Relaxed point defects in PdCs8I6 (P4/mmm)

Each is one defect in a periodic cell, named by the atoms that it adds and removes. Nearby atoms may have rearranged, and its site needn't be the most stable one. Unless it was free, the lattice is the bulk crystal's, which may come from another functional.

One I vacancy (Cs32I23Pd4), relaxed in r2SCAN+rVV10:
59
Lattice="12.6278 0 0 0 12.6278 0 12.6278 12.6278 17.9595" pbc="T T T"
Pd 12.628 6.314 0.011
Pd 6.314 12.628 0.011
Pd 6.314 6.314 0.063
Pd 12.628 12.628 0.232
Cs 12.628 3.305 1.966
Cs 12.628 9.323 1.966
Cs 3.305 12.628 1.966
Cs 9.323 12.628 1.966
Cs 6.314 3.179 2.13
Cs 3.179 6.314 2.13
Cs 9.449 6.314 2.13
Cs 6.314 9.449 2.13
I 9.583 9.583 4.354
I 15.672 9.583 4.354
I 9.583 15.672 4.354
I 15.672 15.672 4.354
I 6.314 6.314 4.514
I 12.628 6.314 4.499
I 6.314 12.628 4.499
Cs 9.462 6.314 6.694
Cs 15.793 6.314 6.694
Cs 6.314 9.462 6.694
Cs 6.314 15.793 6.694
Cs 12.628 9.357 6.758
Cs 9.357 12.628 6.758
Cs 15.899 12.628 6.758
Cs 12.628 15.899 6.758
I 12.628 12.628 8.788
I 9.469 9.469 8.988
I 15.787 9.469 8.988
I 18.942 12.628 9.014
I 9.469 15.787 8.988
I 15.787 15.787 8.988
I 12.628 18.942 9.014
I 18.942 18.942 8.984
Cs 12.628 9.474 11.295
Cs 18.942 9.46 11.31
Cs 9.474 12.628 11.295
Cs 15.781 12.628 11.295
Cs 12.628 15.781 11.295
Cs 18.942 15.795 11.31
Cs 9.46 18.942 11.31
Cs 15.795 18.942 11.31
I 12.628 12.628 13.474
I 18.942 12.628 13.481
I 12.628 18.942 13.481
I 18.942 18.942 13.497
I 15.781 15.781 13.625
I 22.102 15.781 13.625
I 15.781 22.102 13.625
I 22.102 22.102 13.625
Cs 15.804 12.628 15.838
Cs 22.079 12.628 15.838
Cs 12.628 15.804 15.838
Cs 12.628 22.079 15.838
Cs 18.942 15.8 15.874
Cs 15.8 18.942 15.874
Cs 22.084 18.942 15.874
Cs 18.942 22.084 15.874
